Relaxed surfaces of Y23Ir20 (P-3m1)

Miller indices refer to the conventional cell with roughly a = 4.8 Å, c = 45.2 Å. A slab's termination, or an adsorbate's site, needn't be the most stable one. Unless it was free, the lattice is the bulk crystal's, which may come from another functional.

A (11-22) slab (100 Ir and 115 Y atoms), relaxed in r2SCAN with the first 76 atoms held:
215
Lattice="8.3285 0 0 0 45.4527 0 0 0 27.1631" pbc="T T F"
Y 1.388 7.11 11.509
Ir 0 29.739 11.499
Y 2.776 30.712 11.602
Y 6.94 9.03 11.713
Ir 5.552 31.696 11.707
Ir 1.388 10.015 11.818
Y 0 32.699 11.814
Y 4.164 10.973 11.92
Ir 2.776 33.657 11.916
Ir 6.94 11.976 12.027
Y 5.552 34.642 12.02
Y 1.388 12.96 12.131
Ir 4.164 13.933 12.235
Y 2.776 36.562 12.225
Y 6.94 14.929 12.341
Ir 5.552 37.547 12.329
Ir 1.388 15.913 12.446
Y 0 38.506 12.431
Ir 2.776 39.507 12.538
Y 4.164 16.914 12.552
Y 5.552 40.496 12.643
Ir 6.94 17.917 12.659
Ir 0 41.467 12.746
Y 1.388 18.836 12.757
Ir 4.164 19.873 12.867
Y 2.776 42.461 12.852
Y 6.94 20.794 12.965
Ir 5.552 43.452 12.958
Y 0 44.435 13.062
Y 1.388 22.624 13.16
Ir 2.776 45.419 13.167
Y 5.552 0.957 13.272
Ir 4.164 23.545 13.258
Ir 0 1.951 13.378
Y 6.94 24.582 13.368
Y 2.776 2.922 13.481
Ir 1.388 25.501 13.466
Ir 5.552 3.911 13.586
Y 4.164 26.504 13.572
Y 0 4.912 13.693
Ir 6.94 27.505 13.679
Ir 2.776 5.871 13.795
Y 1.388 28.489 13.784
Y 5.552 6.856 13.9
Ir 4.164 29.485 13.889
Y 6.94 30.458 13.993
Y 2.776 8.776 14.104
Ir 1.388 31.442 14.098
Ir 5.552 9.761 14.209
Y 4.164 32.445 14.204
Y 0 10.719 14.311
Ir 6.94 33.403 14.306
Ir 2.776 11.722 14.417
Y 1.388 34.388 14.411
Y 5.552 12.706 14.522
Ir 0 13.679 14.626
Y 6.94 36.308 14.615
Y 2.776 14.674 14.732
Ir 1.388 37.293 14.72
Ir 5.552 15.659 14.836
Y 4.164 38.252 14.822
Y 0 16.66 14.943
Ir 6.94 39.253 14.929
Ir 2.776 17.663 15.05
Y 1.388 40.241 15.034
Y 5.552 18.582 15.147
Ir 4.164 41.213 15.137
Y 6.94 42.207 15.243
Ir 0 19.618 15.258
Ir 1.388 43.198 15.348
Y 2.776 20.539 15.356
Y 4.164 44.181 15.453
Y 5.552 22.37 15.55
Ir 0 23.291 15.648
Ir 6.94 45.164 15.558
Y 1.388 0.702 15.663
Y 0.485 39.213 7.714
Y 5.698 41.196 7.814
Ir 1.823 16.949 7.932
Y 4.481 17.417 7.871
Y 2.059 23.49 7.921
Y 6.813 21.456 8.007
Y 2.852 43.19 7.99
Ir 7.163 18.835 8.093
Y 1.53 19.593 8.081
Ir 2.952 40.457 8.053
Ir 0.1 41.958 8.149
Y 0.015 44.98 8.218
Y 5.597 1.489 8.41
Ir 5.605 44.014 8.365
Ir 4.122 21.275 8.5
Ir 2.795 0.594 8.553
Y 2.852 3.448 8.635
Y 7.238 25.147 8.628
Y 4.286 27.009 8.72
Ir 0.086 2.475 8.751
Ir 4.666 23.848 8.785
Ir 1.55 26.127 8.84
Y 0.039 5.286 8.88
Y 1.467 29.013 8.942
Ir 5.653 4.44 8.982
Y 5.496 7.284 9.065
Ir 7.025 28.029 9.112
Ir 2.827 6.427 9.234
Y 6.996 30.931 9.183
Y 2.831 9.339 9.295
Ir 4.249 29.983 9.299
Y 4.181 32.817 9.407
Y 8.271 11.332 9.543
Ir 1.455 31.991 9.492
Y 1.302 34.836 9.543
Ir 5.51 10.187 9.629
Y 5.45 13.238 9.694
Ir 6.959 33.922 9.739
Ir 2.672 12.124 9.794
Y 6.93 36.822 9.849
Y 2.643 15.142 9.864
Y 4.059 38.821 9.943
Ir 8.158 14.071 10.002
Y 8.22 17.112 10.009
Ir 1.253 37.764 10.015
Ir 6.928 39.707 9.966
Ir 5.412 16.152 10.115
Ir 0.373 22.79 10.057
Ir 2.838 18.23 10.257
Y 1.397 40.854 10.346
Ir 4.199 41.767 10.339
Y 5.534 19.218 10.362
Y 6.951 42.743 10.48
Ir 1.392 43.77 10.512
Ir 8.274 20.261 10.588
Ir 6.957 0.241 10.71
Y 2.771 21.178 10.731
Y 4.178 44.729 10.678
Y 1.404 1.226 10.886
Ir 4.19 2.232 10.931
Y 5.782 22.892 10.891
Y 2.801 24.812 10.945
Ir 5.592 25.794 11.016
Y 6.962 3.15 11.099
Ir 1.418 4.174 11.15
Y 0.049 26.783 11.22
Ir 2.803 27.759 11.235
Y 4.18 5.146 11.32
Ir 6.97 6.123 11.355
Y 5.563 28.741 11.412
Ir 4.178 1.682 15.822
Y 2.791 24.361 15.762
Y 6.953 2.632 15.851
Ir 5.557 25.255 15.937
Ir 1.411 3.632 16.034
Y 0.007 26.278 15.956
Y 4.171 4.624 16.069
Ir 2.784 27.24 16.144
Ir 6.967 5.577 16.242
Y 5.546 28.225 16.169
Y 1.393 6.578 16.349
Ir 8.321 29.215 16.329
Y 2.766 30.176 16.348
Y 6.918 8.48 16.468
Ir 5.535 31.161 16.524
Y 8.29 32.15 16.546
Y 4.151 10.486 16.649
Ir 1.368 9.47 16.653
Y 5.444 34.124 16.704
Ir 6.885 11.467 16.819
Y 1.346 12.413 16.823
Ir 2.725 33.149 16.763
Ir 5.583 37.049 17.037
Ir 2.869 39.093 17.132
Ir 4.158 13.521 17.178
Ir 1.591 15.45 17.197
Y 7.054 14.491 17.29
Y 4.292 16.442 17.334
Ir 7.051 17.475 17.277
Y 2.748 36.117 17.257
Y 0.08 38.087 17.305
Ir 0.012 41.034 17.35
Y 5.586 40.017 17.489
Y 1.414 18.288 17.557
Ir 4.114 20.332 17.553
Ir 5.558 42.953 17.564
Y 2.792 41.972 17.688
Y 6.812 20.166 17.835
Ir 4.383 22.939 17.795
Ir 2.789 44.938 17.785
Y 0.016 43.913 17.887
Ir 0.063 1.447 17.999
Y 5.59 0.396 18.101
Ir 1.416 25.073 18.112
Ir 5.639 3.407 18.197
Y 1.739 22.342 18.202
Y 7.048 24.181 18.202
Y 2.842 2.352 18.316
Ir 6.923 27.03 18.297
Ir 2.837 5.422 18.4
Y 0.035 4.211 18.49
Y 4.187 25.999 18.467
Ir 4.165 28.975 18.496
Y 1.392 27.968 18.647
Y 5.497 6.205 18.725
Ir 5.518 9.171 18.732
Ir 1.378 30.901 18.662
Y 6.936 29.902 18.815
Ir 6.763 32.941 18.789
Y 2.891 8.318 18.935
Ir 2.638 11.235 18.996
Y 4.08 31.823 18.96
Y 8.262 10.13 19.086
Ir 8.119 12.762 19.179
Y 1.064 33.726 19.235
Y 5.383 12.064 19.29
Y 6.702 35.773 19.252
Y 2.287 14.041 19.448
Ir 0.965 36.448 19.355

A (11-22) slab (100 Ir and 115 Y atoms), relaxed in r2SCAN with the first 77 atoms held:
215
Lattice="8.3285 0 0 0 45.4527 0 0 0 27.1563" pbc="T T F"
Y 1.388 13.469 11.501
Ir 4.164 14.442 11.604
Y 2.776 37.071 11.594
Y 6.94 15.437 11.71
Ir 5.552 38.056 11.699
Ir 1.388 16.422 11.815
Y 0 39.015 11.801
Y 4.164 17.423 11.921
Ir 2.776 40.016 11.907
Ir 6.94 18.426 12.028
Y 5.552 41.004 12.012
Y 1.388 19.345 12.126
Ir 0 41.976 12.116
Ir 4.164 20.381 12.236
Y 2.776 42.97 12.221
Y 6.94 21.303 12.334
Ir 5.552 43.961 12.327
Y 0 44.944 12.431
Ir 2.776 0.474 12.536
Y 1.388 23.133 12.529
Y 5.552 1.465 12.641
Ir 4.164 24.054 12.627
Ir 0 2.459 12.747
Y 6.94 25.091 12.737
Ir 1.388 26.01 12.835
Y 2.776 3.431 12.851
Y 4.164 27.012 12.942
Ir 5.552 4.419 12.956
Ir 6.94 28.014 13.048
Y 0 5.42 13.062
Ir 2.776 6.38 13.164
Y 1.388 28.998 13.153
Y 5.552 7.364 13.269
Ir 4.164 29.994 13.259
Y 6.94 30.966 13.362
Y 2.776 9.284 13.473
Ir 1.388 31.951 13.467
Ir 5.552 10.269 13.578
Y 4.164 32.954 13.574
Y 0 11.227 13.68
Ir 6.94 33.912 13.676
Ir 2.776 12.23 13.787
Y 1.388 34.897 13.78
Y 5.552 13.215 13.891
Ir 0 14.187 13.995
Y 6.94 36.817 13.985
Y 2.776 15.183 14.101
Ir 1.388 37.801 14.089
Ir 5.552 16.167 14.206
Y 4.164 38.761 14.191
Y 0 17.169 14.312
Ir 6.94 39.762 14.298
Ir 2.776 18.171 14.419
Y 1.388 40.75 14.403
Y 5.552 19.09 14.517
Ir 4.164 41.722 14.506
Ir 0 20.127 14.627
Y 6.94 42.716 14.612
Y 2.776 21.048 14.725
Ir 1.388 43.707 14.718
Y 4.164 44.69 14.822
Ir 6.94 0.22 14.927
Y 5.552 22.879 14.92
Y 1.388 1.211 15.032
Ir 0 23.8 15.018
Ir 4.164 2.205 15.138
Y 2.776 24.836 15.128
Y 6.94 3.177 15.241
Ir 5.552 25.755 15.226
Ir 1.388 4.165 15.346
Y 0 26.758 15.332
Ir 2.776 27.759 15.439
Y 4.164 5.166 15.453
Y 5.552 28.744 15.544
Ir 6.94 6.125 15.555
Ir 0 29.739 15.649
Y 1.388 7.11 15.66
Y 0.558 0.103 7.727
Y 1.597 24.12 7.667
Y 5.777 2.122 7.832
Y 6.991 25.927 7.874
Ir 3.024 1.446 8
Y 2.932 4.11 8.008
Y 4.138 27.683 8.087
Ir 0.201 2.916 8.157
Ir 4.281 24.799 8.207
Ir 1.38 26.691 8.24
Y 0.035 5.782 8.26
Y 1.417 29.636 8.28
Ir 5.678 4.979 8.392
Y 5.504 7.823 8.427
Ir 6.943 28.662 8.43
Y 6.987 31.534 8.521
Ir 2.823 6.996 8.597
Y 2.863 9.912 8.627
Ir 4.219 30.566 8.646
Y 4.18 33.367 8.758
Y 8.322 11.888 8.885
Ir 1.454 32.527 8.858
Y 1.323 35.363 8.943
Ir 5.533 10.722 8.989
Y 5.516 13.745 9.073
Ir 6.984 34.488 9.095
Ir 2.73 12.701 9.17
Y 6.983 37.411 9.156
Y 2.784 15.669 9.264
Ir 8.306 14.693 9.384
Y 4.11 39.368 9.44
Y 0.047 17.584 9.508
Ir 1.343 38.243 9.502
Ir 5.614 16.632 9.582
Y 1.289 41.277 9.577
Y 5.518 19.412 9.705
Ir 6.838 40.193 9.665
Ir 2.812 18.553 9.794
Y 2.704 21.313 9.841
Y 6.82 43.175 9.807
Ir 4.031 42.141 9.884
Y 4.07 45.133 9.853
Ir 6.977 0.642 9.968
Y 5.683 23.419 10.004
Ir 1.238 44.177 9.975
Ir 0.026 24.486 10.053
Ir 0.109 21.943 10.204
Y 1.456 1.77 10.338
Ir 4.239 2.728 10.329
Y 2.823 25.415 10.415
Ir 5.6 26.364 10.399
Y 6.987 3.65 10.506
Ir 1.424 4.71 10.521
Y 0.008 27.408 10.58
Ir 2.788 28.334 10.593
Y 4.189 5.677 10.712
Ir 6.979 6.637 10.71
Y 1.395 7.652 10.842
Y 5.558 29.3 10.775
Ir 0.016 30.325 10.81
Y 6.945 9.544 11.041
Y 2.786 31.234 10.99
Ir 5.573 32.24 11.029
Ir 1.369 10.548 11.122
Y 0.003 33.221 11.204
Ir 2.803 34.181 11.232
Y 4.167 11.498 11.311
Ir 6.929 12.501 11.344
Y 5.553 35.176 11.357
Y 2.777 30.688 15.722
Y 6.937 9.002 15.897
Ir 5.561 31.675 15.904
Y 8.322 32.678 15.937
Ir 1.36 9.998 16.02
Y 4.16 10.959 16.051
Ir 2.79 33.619 16.116
Ir 6.917 11.939 16.222
Y 5.542 34.634 16.215
Y 1.377 12.946 16.262
Ir 4.147 13.856 16.443
Y 2.747 36.529 16.356
Y 6.933 14.881 16.478
Ir 5.511 37.509 16.528
Y 8.293 38.521 16.54
Ir 1.374 15.846 16.66
Y 4.155 16.774 16.674
Ir 2.7 39.49 16.701
Y 5.482 40.474 16.731
Y 1.339 18.765 16.84
Ir 6.891 17.816 16.854
Ir 8.265 41.451 16.914
Ir 4.056 22.239 17.049
Ir 5.676 43.497 17.043
Ir 2.926 0.128 17.158
Ir 4.131 19.696 17.207
Y 2.848 42.535 17.174
Y 6.805 20.76 17.252
Y 0.105 44.505 17.306
Ir 0.094 2.061 17.369
Y 1.46 22.863 17.41
Y 5.633 0.949 17.49
Y 6.977 24.768 17.548
Ir 1.353 25.623 17.459
Ir 5.644 3.963 17.576
Y 2.853 2.915 17.673
Ir 2.811 5.947 17.747
Y 4.119 26.593 17.746
Ir 6.877 27.549 17.673
Y 0.04 4.813 17.821
Ir 4.184 29.481 17.863
Y 1.38 28.507 17.99
Y 5.493 6.765 18.1
Ir 1.437 31.464 18.064
Ir 5.507 9.689 18.159
Y 6.978 30.437 18.18
Y 2.837 8.819 18.312
Ir 6.957 33.454 18.262
Ir 2.709 11.654 18.395
Y 4.163 32.278 18.357
Y 8.311 10.814 18.495
Ir 8.268 13.613 18.605
Y 1.303 34.26 18.604
Ir 1.321 37.162 18.624
Y 5.503 12.644 18.733
Ir 5.546 15.515 18.823
Y 7.007 36.371 18.824
Ir 6.718 39.219 18.88
Y 2.746 14.542 18.973
Ir 2.781 17.485 19.014
Ir 8.205 19.377 19.046
Y 4.053 38.196 18.976
Ir 3.936 40.811 19.083
Y 0.023 16.496 19.167
Y 1.15 40.069 19.237
Ir 0.954 42.744 19.224
Y 6.612 42.179 19.309
Y 5.498 18.251 19.381
Y 2.559 20.053 19.594

A (11-23) slab (100 Ir and 115 Y atoms), relaxed in r2SCAN with the first 78 atoms held:
215
Lattice="8.3285 0 0 4.1642 45.7696 0 0 0 27.0684" pbc="T T F"
Ir 8.328 1.432 11.434
Y 4.164 16.418 11.391
Ir 6.94 17.414 11.55
Y 8.328 32.22 11.478
Y 2.776 2.397 11.588
Ir 11.105 33.172 11.63
Ir 5.552 3.378 11.745
Y 9.717 18.327 11.696
Y 5.552 34.15 11.786
Y 8.328 4.372 11.903
Ir 4.164 19.356 11.86
Y 6.94 20.271 12.006
Ir 2.776 5.325 12.055
Y 11.105 36.057 12.09
Y 5.552 6.303 12.211
Ir 5.552 37.035 12.246
Y 9.717 22.089 12.296
Ir 4.164 23.004 12.442
Y 8.328 37.987 12.398
Y 2.776 8.21 12.516
Y 6.94 24.033 12.606
Ir 11.105 38.981 12.557
Ir 5.552 9.188 12.672
Y 5.552 39.963 12.714
Y 8.328 10.139 12.824
Ir 9.717 24.945 12.752
Y 4.164 25.941 12.911
Ir 8.328 40.928 12.868
Ir 2.776 11.135 12.983
Y 11.105 41.915 13.025
Y 5.552 12.113 13.139
Ir 6.94 26.936 13.069
Y 9.717 27.913 13.225
Ir 5.552 42.899 13.182
Ir 8.328 13.079 13.293
Y 8.328 43.875 13.338
Ir 4.164 28.902 13.383
Y 2.776 14.068 13.451
Y 6.94 29.868 13.537
Ir 11.105 44.852 13.494
Ir 5.552 15.045 13.606
Y 1.388 0.066 13.651
Ir 9.717 30.846 13.693
Ir 4.164 1.053 13.808
Y 8.328 16.039 13.765
Ir 2.776 17.035 13.924
Y 4.164 31.842 13.852
Y 6.94 2.018 13.962
Ir 6.94 32.793 14.004
Ir 1.388 3 14.119
Y 5.552 17.948 14.07
Ir 8.328 18.977 14.234
Y 9.717 33.771 14.16
Y 4.164 3.993 14.278
Ir 6.94 4.946 14.43
Y 2.776 19.892 14.38
Y 6.94 35.678 14.464
Y 1.388 5.924 14.586
Ir 9.717 36.656 14.621
Y 5.552 21.71 14.67
Ir 8.328 22.625 14.816
Y 4.164 37.608 14.773
Y 6.94 7.831 14.89
Ir 6.94 38.602 14.931
Ir 1.388 8.809 15.046
Y 2.776 23.654 14.98
Ir 5.552 24.567 15.126
Y 9.717 39.584 15.088
Y 4.164 9.76 15.198
Ir 4.164 40.549 15.242
Y 8.328 25.563 15.285
Ir 6.94 10.756 15.357
Ir 2.776 26.557 15.444
Y 6.94 41.536 15.399
Y 1.388 11.734 15.513
Y 5.552 27.534 15.6
Ir 9.717 42.52 15.556
Ir 4.164 12.7 15.667
Y 3.17 9.413 7.709
Y 8.814 38.944 7.723
Y 5.698 40.925 7.923
Y 8.42 11.128 8.067
Y 4.452 26.832 8.114
Ir 11.28 40.17 8.129
Ir 5.695 10.311 8.237
Ir 4.668 24.043 8.172
Y 7.387 24.509 8.184
Y 11.179 42.901 8.2
Y 5.556 13.065 8.335
Ir 9.773 26.233 8.296
Ir 8.431 41.664 8.304
Ir 2.792 11.943 8.418
Y 9.905 28.904 8.42
Ir 7.225 27.656 8.514
Y 8.331 44.678 8.531
Y 2.741 14.914 8.627
Ir 5.598 43.701 8.63
Ir 8.334 13.907 8.743
Y 7.011 30.592 8.718
Y 1.411 0.85 8.841
Ir 4.313 29.687 8.836
Y 8.268 16.842 8.92
Ir 11.114 45.712 8.933
Ir 5.54 15.83 9.035
Y 2.195 20.46 9.112
Ir 9.788 31.716 9.139
Y 4.194 32.497 9.083
Ir 4.227 1.834 9.229
Y 6.975 2.776 9.168
Y 5.365 18.611 9.25
Ir 2.677 17.752 9.284
Y 9.63 34.511 9.323
Ir 1.456 3.767 9.54
Y 4.167 4.649 9.493
Ir 6.967 33.563 9.464
Ir 7.99 19.795 9.697
Y 6.924 36.446 9.729
Y 1.274 6.612 9.774
Ir 6.94 5.658 9.898
Ir 9.582 37.386 9.949
Y 4.06 38.436 9.93
Y 6.851 8.569 9.963
Y 5.408 22.297 10.008
Y 2.625 24.387 10.028
Ir 6.928 39.322 10
Ir 1.409 9.526 10.104
Ir 8.273 22.41 10.055
Ir 5.617 25.365 10.41
Y 9.724 40.444 10.438
Y 4.174 10.642 10.545
Ir 4.2 41.351 10.478
Ir 6.956 11.554 10.6
Y 8.38 26.435 10.656
Ir 2.847 27.337 10.66
Y 6.949 42.324 10.671
Y 1.376 12.525 10.804
Ir 9.715 43.346 10.759
Ir 4.149 13.53 10.869
Y 5.6 28.296 10.871
Ir 8.352 29.346 10.966
Y 4.172 44.286 10.976
Y 6.942 14.471 11.097
Ir 6.948 45.263 11.063
Ir 9.711 15.463 11.174
Y 2.805 30.244 11.199
Y 5.547 0.458 11.29
Ir 5.578 31.239 11.274
Y 4.175 43.461 15.701
Y 6.931 13.691 15.802
Ir 8.322 28.497 15.788
Y 2.767 29.46 15.868
Ir 6.945 44.437 15.917
Ir 1.365 14.653 16.03
Y 9.723 45.416 16.009
Y 4.121 15.615 16.072
Ir 5.533 30.436 16.086
Ir 8.348 0.586 16.232
Y 8.288 31.417 16.17
Y 2.792 1.594 16.298
Ir 6.909 16.627 16.311
Ir 11.047 32.405 16.436
Y 5.437 33.387 16.429
Ir 5.537 2.574 16.503
Y 9.703 17.593 16.476
Y 8.323 3.474 16.552
Y 6.89 19.611 16.624
Ir 5.578 36.278 16.922
Ir 2.757 4.603 16.999
Y 5.647 5.551 17.142
Ir 4.443 22.244 17.091
Y 11.073 35.333 17.093
Ir 11.194 38.296 17.12
Ir 5.56 8.483 17.205
Y 8.41 37.298 17.242
Y 2.893 7.511 17.329
Y 10.055 21.468 17.431
Y 7.109 23.416 17.395
Ir 9.843 24.279 17.37
Ir 8.329 40.226 17.44
Ir 3.696 19.404 17.47
Y 5.589 39.211 17.53
Y 8.323 9.48 17.605
Ir 2.719 10.341 17.556
Ir 6.957 26.259 17.655
Ir 8.234 12.312 17.844
Y 4.236 25.189 17.754
Y 11.116 41.122 17.837
Ir 5.55 42.108 17.763
Y 5.507 11.383 17.921
Y 9.745 27.126 18.025
Ir 4.186 28.175 17.958
Ir 5.428 14.27 18.129
Ir 11.122 44.004 18.06
Ir 9.713 30.049 18.207
Y 8.349 43.064 18.152
Y 2.679 13.227 18.269
Y 6.948 29.069 18.336
Ir 4.156 0.231 18.363
Ir 6.748 32.09 18.441
Ir 2.618 16.033 18.497
Y 5.58 44.951 18.454
Y 8.192 15.23 18.566
Ir 7.796 18.258 18.634
Y 4.082 30.969 18.572
Ir 1.368 2.17 18.682
Y 5.238 17.137 18.722
Y 6.921 1.018 18.778
Ir 6.811 3.785 18.852
Y 9.382 32.841 18.94
Y 4.077 2.977 19.046
Y 6.701 34.892 19.068
Y 5.098 20.764 19.233
Ir 9.292 35.552 19.207
Y 0.994 4.707 19.383
Y 2.011 18.403 19.631

A (01-12) slab (60 Ir and 69 Y atoms), relaxed in r2SCAN:
129
Lattice="4.8084 0 0 0 45.9586 0 0 0 27.6028" pbc="T T F"
Y 2.404 1.759 8.015
Y 2.404 33.778 7.954
Ir 0 26.809 8.088
Y 2.404 15.602 8.175
Y 0 24.157 8.229
Ir 0 40.535 8.326
Y 0 37.787 8.374
Y 0 5.74 8.616
Ir 2.404 31.052 8.602
Ir 2.404 45.026 8.711
Y 0 19.627 8.815
Y 2.404 27.921 8.843
Ir 2.404 12.777 8.878
Y 2.404 41.865 8.94
Y 2.404 9.844 9
Ir 0 34.898 9.121
Ir 0 2.879 9.199
Ir 0 16.721 9.332
Y 0 31.89 9.518
Ir 2.404 38.934 9.637
Y 0 45.835 9.608
Y 0 13.771 9.747
Ir 2.404 6.979 9.782
Ir 2.404 23.377 9.787
Ir 2.404 20.87 9.991
Ir 0 29.04 10.188
Y 2.404 36.173 10.233
Y 2.404 4.085 10.342
Ir 0 10.926 10.316
Ir 0 42.95 10.302
Y 2.404 17.969 10.489
Y 0 26.236 10.723
Ir 2.404 1.216 10.841
Ir 2.404 33.249 10.752
Y 0 8.221 10.882
Y 0 40.108 10.901
Ir 2.404 15.073 10.966
Y 0 22.271 11.129
Y 2.404 30.329 11.305
Ir 0 5.327 11.432
Y 2.404 44.259 11.414
Y 2.404 12.164 11.561
Ir 0 19.267 11.567
Ir 2.404 27.419 11.838
Y 0 34.436 11.927
Y 0 2.389 12.034
Ir 2.404 41.4 11.992
Y 0 16.303 12.175
Y 2.404 24.574 12.355
Ir 0 31.568 12.498
Y 2.404 6.544 12.648
Y 2.404 38.525 12.582
Ir 0 45.487 12.609
Ir 0 13.438 12.701
Y 2.404 20.487 12.82
Y 0 28.657 13.061
Ir 2.404 35.686 13.138
Ir 2.404 3.653 13.233
Y 0 42.614 13.183
Y 0 10.58 13.291
Ir 2.404 17.583 13.363
Ir 0 25.746 13.622
Y 2.404 32.796 13.684
Y 2.404 0.755 13.801
Ir 0 7.747 13.799
Ir 0 39.721 13.804
Y 2.404 14.672 13.919
Ir 0 21.722 13.981
Ir 2.404 29.884 14.24
Y 0 36.888 14.312
Y 0 4.854 14.419
Ir 2.404 43.815 14.37
Ir 2.404 11.782 14.465
Y 0 18.811 14.541
Y 2.404 26.981 14.783
Ir 0 34.03 14.901
Ir 0 1.981 14.994
Y 2.404 8.943 15.021
Y 2.404 40.924 14.955
Ir 0 15.9 15.104
Y 2.404 22.894 15.247
Y 0 31.165 15.428
Ir 2.404 6.068 15.61
Y 0 45.078 15.569
Y 0 13.032 15.676
Ir 2.404 20.049 15.765
Ir 0 28.201 16.036
Y 2.404 35.304 16.042
Y 2.404 3.209 16.188
Ir 0 42.141 16.171
Y 2.404 17.139 16.298
Y 0 25.197 16.473
Ir 2.404 32.395 16.637
Y 0 7.359 16.702
Y 0 39.247 16.721
Ir 2.404 0.293 16.762
Ir 2.404 14.219 16.851
Y 0 21.232 16.88
Y 2.404 29.499 17.114
Ir 0 4.518 17.3
Ir 0 36.541 17.287
Y 2.404 43.382 17.261
Y 2.404 11.295 17.37
Ir 0 18.428 17.415
Ir 2.404 26.598 17.611
Ir 2.404 24.091 17.816
Ir 2.404 40.489 17.821
Y 0 33.696 17.855
Y 0 1.633 17.995
Ir 2.404 8.533 17.966
Y 0 15.578 18.084
Ir 0 30.746 18.271
Ir 0 44.589 18.404
Ir 0 12.57 18.482
Y 2.404 37.623 18.603
Y 2.404 5.603 18.662
Ir 2.404 34.691 18.725
Y 2.404 19.547 18.76
Y 0 27.841 18.788
Ir 2.404 2.442 18.892
Ir 2.404 16.416 19.001
Y 0 41.727 18.986
Y 0 9.681 19.229
Ir 0 6.933 19.277
Y 0 23.31 19.374
Y 2.404 31.866 19.427
Ir 0 20.659 19.515
Y 2.404 13.69 19.649
Y 2.404 45.709 19.587
